Relaxed crystal structures

KBeP3O9 (P212121), relaxed in r2SCAN+rVV10:
{"group": "P2_12_12_1", "cell": {"a": 7.805, "b": 8.527, "c": 11.352}, "sites": [["K", "4a", 0.0014, 0.2066, 0.0675], ["Be", "4a", 0.18, 0.2981, 0.373], ["P", "4a", 0.181, 0.4983, 0.7038], ["P", "4a", 0.1907, 0.9895, 0.7988], ["P", "4a", 0.1914, 0.8005, 0.1172], ["O", "4a", 0.0032, 0.9142, 0.8017], ["O", "4a", 0.0141, 0.8664, 0.1246], ["O", "4a", 0.183, 0.0729, 0.6711], ["O", "4a", 0.1877, 0.1463, 0.2862], ["O", "4a", 0.1994, 0.6565, 0.2053], ["O", "4a", 0.2004, 0.5638, 0.8255], ["O", "4a", 0.2152, 0.5964, 0.5997], ["O", "4a", 0.218, 0.1058, 0.8931], ["O", "4a", 0.2396, 0.2443, 0.501]]}

BPH4 (P31), relaxed in r2SCAN+rVV10:
{"group": "P3_1", "cell": {"a": 5.482, "c": 7.902}, "sites": [["P", "3a", 0.0943, 0.8833, 0], ["B", "3a", 0.1201, 0.8857, 0.2438], ["H", "3a", 0.1158, 0.6555, 0.9347], ["H", "3a", 0.3406, 0.1099, 0.9315], ["H", "3a", 0.3364, 0.8976, 0.2882], ["H", "3a", 0.9111, 0.6797, 0.2953]]}

BPH6 (R3), relaxed in r2SCAN+rVV10:
{"group": "R3", "cell": {"a": 6.852, "c": 5.556}, "sites": [["B", "3a", 0, 0, 0], ["P", "3a", 0, 0, 0.347], ["H", "9b", 0.1436, -0.0633, 0.4598], ["H", "9b", 0.817, -0.0313, 0.939]]}

B2P2H7F3 (P1), relaxed in r2SCAN+rVV10:
{"group": "P1", "cell": {"a": 8.142, "b": 4.976, "c": 4.927, "alpha": 120.89, "beta": 98.42, "gamma": 66.32}, "sites": [["P", "1a", 0, 0, 0.1099], ["B", "1a", 0.2056, -0.167, -0.1624], ["P", "1a", 0.4274, -0.2736, 0.0353], ["B", "1a", 0.6452, -0.4326, -0.2443], ["H", "1a", -0.1608, 0.0092, -0.0371], ["H", "1a", -0.0409, 0.3302, 0.367], ["H", "1a", 0.0168, -0.1859, 0.2575], ["H", "1a", 0.1916, 0.053, -0.2146], ["H", "1a", 0.2072, -0.4243, -0.3993], ["H", "1a", 0.4244, 0.0049, 0.333], ["H", "1a", 0.4454, -0.5152, 0.1182], ["F", "1a", 0.6222, -0.1696, -0.2949], ["F", "1a", 0.6455, -0.719, -0.5265], ["F", "1a", 0.8033, -0.5074, -0.0969]]}

(B2P3H12)(BF4) (P1), relaxed in r2SCAN+rVV10:
{"group": "P1", "cell": {"a": 9.133, "b": 5.975, "c": 5.22, "alpha": 66.31, "beta": 75.2, "gamma": 100.18}, "sites": [["P", "1a", 0, 0, 0.1121], ["P", "1a", 0.2913, -0.2057, 0.1202], ["P", "1a", -0.2779, 0.2234, 0.1917], ["B", "1a", 0.1562, -0.1028, -0.1056], ["B", "1a", -0.1345, 0.1546, -0.0896], ["B", "1a", 0.5073, -0.4869, 0.6824], ["H", "1a", 0.0749, 0.158, 0.2123], ["H", "1a", -0.1005, -0.2117, 0.3914], ["H", "1a", 0.2379, 0.0835, -0.3419], ["H", "1a", 0.0883, -0.2823, -0.1282], ["H", "1a", -0.0547, 0.3525, -0.3145], ["H", "1a", -0.2106, -0.006, -0.129], ["H", "1a", 0.4436, -0.1921, -0.0372], ["H", "1a", -0.4338, 0.192, 0.1975], ["H", "1a", 0.3171, -0.0617, 0.2694], ["H", "1a", 0.2274, -0.4584, 0.3568], ["H", "1a", -0.2267, 0.4734, 0.1549], ["H", "1a", -0.2965, 0.0677, 0.4892], ["F", "1a", 0.5403, -0.3113, 0.3843], ["F", "1a", 0.5365, -0.7141, 0.6994], ["F", "1a", 0.6075, -0.3776, 0.7945], ["F", "1a", 0.347, -0.5455, 0.8548]]}

(B3P4H16)(BF4) (P1), relaxed in r2SCAN+rVV10:
{"group": "P1", "cell": {"a": 13.097, "b": 5.737, "c": 4.718, "alpha": 68.66, "beta": 82.18, "gamma": 110.06}, "sites": [["P", "1a", 0.1132, -0.0853, 0.098], ["P", "1a", 0.3214, -0.2555, 0.1028], ["P", "1a", -0.0964, 0.0889, 0.1014], ["P", "1a", -0.3132, 0.2184, 0.1431], ["B", "1a", 0.0074, -0.0015, -0.1233], ["B", "1a", 0.2162, -0.1798, -0.1225], ["B", "1a", -0.2059, 0.1596, -0.1119], ["B", "1a", 0.5282, -0.5309, 0.5888], ["H", "1a", 0.1761, 0.1346, 0.1609], ["H", "1a", 0.0547, -0.2923, 0.4128], ["H", "1a", 0.2707, 0.0174, -0.3761], ["H", "1a", 0.1612, -0.3858, -0.1458], ["H", "1a", 0.4014, -0.3117, -0.0565], ["H", "1a", 0.383, -0.0513, 0.1865], ["H", "1a", 0.2679, -0.4935, 0.3961], ["H", "1a", -0.0355, 0.3104, 0.1643], ["H", "1a", -0.153, -0.1212, 0.4142], ["H", "1a", -0.157, 0.3619, -0.3652], ["H", "1a", -0.2579, -0.0481, -0.1343], ["H", "1a", -0.4154, 0.1763, 0.0699], ["H", "1a", -0.2741, 0.4864, 0.1207], ["H", "1a", -0.345, 0.0507, 0.4702], ["H", "1a", 0.0618, 0.1939, -0.38], ["H", "1a", -0.0489, -0.2064, -0.1472], ["F", "1a", 0.5053, -0.341, 0.3528], ["F", "1a", 0.4975, -0.7798, 0.5617], ["F", "1a", 0.6454, -0.4193, 0.5571], ["F", "1a", 0.4658, -0.5862, 0.8898]]}

(B4P5H20)(BF4) (P1), relaxed in r2SCAN:
{"group": "P1", "cell": {"a": 9.11, "b": 12.023, "c": 5.17, "alpha": 74.25, "beta": 69.54, "gamma": 118.9}, "sites": [["P", "1a", 0, 0, 0], ["P", "1a", 0.1596, -0.1851, 0.0243], ["P", "1a", -0.1737, 0.1764, 0.0239], ["P", "1a", 0.3027, -0.38, 0.1024], ["P", "1a", -0.3891, 0.3239, 0.1011], ["B", "1a", 0.0759, -0.0962, -0.1938], ["B", "1a", -0.1091, 0.0775, -0.1739], ["B", "1a", 0.2163, -0.2994, -0.1248], ["B", "1a", -0.295, 0.2465, -0.1317], ["B", "1a", 0.511, -0.4916, 0.5459], ["H", "1a", 0.1667, 0.1165, -0.0258], ["H", "1a", -0.1349, -0.0977, 0.3422], ["H", "1a", 0.3314, -0.0731, -0.003], ["H", "1a", 0.0183, -0.2725, 0.3657], ["H", "1a", -0.002, 0.2927, -0.0114], ["H", "1a", -0.304, 0.0814, 0.3678], ["H", "1a", 0.2184, -0.0026, -0.4769], ["H", "1a", -0.0716, -0.1961, -0.1613], ["H", "1a", 0.0187, 0.1697, -0.4629], ["H", "1a", -0.266, -0.0268, -0.1133], ["H", "1a", 0.3513, -0.2182, -0.4124], ["H", "1a", 0.0593, -0.4051, -0.0597], ["H", "1a", -0.1727, 0.3439, -0.4181], ["H", "1a", -0.444, 0.138, -0.0778], ["H", "1a", 0.2696, -0.5076, 0.1109], ["H", "1a", -0.5532, 0.31, 0.1135], ["H", "1a", 0.5084, -0.2816, -0.014], ["H", "1a", 0.2035, -0.4263, 0.4333], ["H", "1a", -0.2445, 0.4755, -0.0143], ["H", "1a", -0.4587, 0.2527, 0.4308], ["F", "1a", 0.5511, -0.358, 0.5074], ["F", "1a", 0.4761, -0.5146, 0.3153], ["F", "1a", 0.6763, -0.4847, 0.5057], ["F", "1a", 0.3347, -0.6139, 0.862]]}

(B3P4H16)(BF4) (Cm), relaxed in r2SCAN+rVV10:
{"group": "Cm", "cell": {"a": 8.741, "b": 15.063, "c": 4.853, "beta": 113.65}, "sites": [["B", "2a", 0, 0, 0], ["B", "2a", 0.4762, 0, 0.2574], ["B", "4b", 0.0426, 0.2125, 0.0213], ["P", "4b", 0.0056, 0.1059, 0.7811], ["P", "4b", 0.0526, 0.3158, 0.7964], ["H", "2a", 0.1243, 0, 0.2295], ["H", "2a", 0.8721, 0, 0.0391], ["H", "4b", 0.125, 0.1001, 0.6559], ["H", "4b", 0.1349, 0.3894, 0.9677], ["H", "4b", 0.1368, 0.3009, 0.6078], ["H", "4b", 0.1771, 0.2048, 0.227], ["H", "4b", 0.3588, 0.3866, 0.5168], ["H", "4b", 0.3988, 0.1512, 0.5956], ["H", "4b", 0.4302, 0.2771, 0.1025], ["F", "2a", 0.4826, 0, 0.5497], ["F", "2a", 0.6405, 0, 0.272], ["F", "4b", 0.3933, 0.0766, 0.1062]]}

(B3P4H16)(BF4) (P21/m), relaxed in r2SCAN+rVV10:
{"group": "P2_1/m", "cell": {"a": 8.322, "b": 14.79, "c": 4.814, "beta": 100.5}, "sites": [["B", "2e", 0.3223, 0.25, 0.0452], ["B", "4f", 0.2806, 0.467, 0.0231], ["B", "2e", 0.1361, 0.75, 0.2732], ["P", "4f", 0.2964, 0.3571, 0.8128], ["P", "4f", 0.2498, 0.5709, 0.7777], ["H", "2e", 0.4578, 0.25, 0.1874], ["H", "2e", 0.2143, 0.25, 0.1806], ["H", "4f", 0.4262, 0.365, 0.6624], ["H", "4f", 0.3056, 0.6529, 0.9038], ["H", "4f", 0.3274, 0.5658, 0.5427], ["H", "4f", 0.4074, 0.4767, 0.1871], ["H", "4f", 0.1644, 0.3487, 0.5862], ["H", "4f", 0.0872, 0.5875, 0.6536], ["H", "4f", 0.1636, 0.4622, 0.1373], ["F", "2e", 0.1059, 0.75, 0.5503], ["F", "2e", 0.3061, 0.75, 0.279], ["F", "4f", 0.0677, 0.6718, 0.1356]]}

(B3P4H16)(BF4) (P1), relaxed in r2SCAN+rVV10:
{"group": "P1", "cell": {"a": 11.372, "b": 5.295, "c": 5.617, "alpha": 97.78, "beta": 66.11, "gamma": 108.68}, "sites": [["P", "1a", 0.0936, -0.0936, 0.0936], ["P", "1a", -0.1072, 0.1068, -0.053], ["P", "1a", 0.2842, -0.3105, 0.2558], ["P", "1a", -0.3391, 0.2035, -0.1792], ["B", "1a", 0.0401, -0.0471, -0.1787], ["B", "1a", 0.2407, -0.2462, -0.0227], ["B", "1a", -0.1718, 0.1178, -0.3192], ["B", "1a", 0.5535, -0.4477, 0.4599], ["H", "1a", 0.1364, 0.0936, -0.3438], ["H", "1a", -0.0015, -0.2668, -0.2594], ["H", "1a", 0.339, -0.0926, -0.1703], ["H", "1a", 0.2081, -0.4603, -0.121], ["H", "1a", -0.0894, 0.2804, -0.4816], ["H", "1a", -0.1964, -0.1055, -0.4044], ["H", "1a", 0.1227, 0.1475, 0.2275], ["H", "1a", -0.0182, -0.2435, 0.298], ["H", "1a", -0.0744, 0.3595, 0.0604], ["H", "1a", -0.213, -0.0362, 0.1626], ["H", "1a", 0.3421, -0.0863, 0.3791], ["H", "1a", 0.1755, -0.4567, 0.4655], ["H", "1a", -0.3306, 0.4726, -0.1221], ["H", "1a", -0.43, 0.0745, 0.055], ["H", "1a", 0.3751, -0.4609, 0.1768], ["H", "1a", -0.4083, 0.1315, -0.3463], ["F", "1a", 0.5292, -0.3883, 0.7234], ["F", "1a", 0.5611, -0.2255, 0.3372], ["F", "1a", 0.6765, -0.5095, 0.3382], ["F", "1a", 0.4491, -0.6657, 0.4369]]}
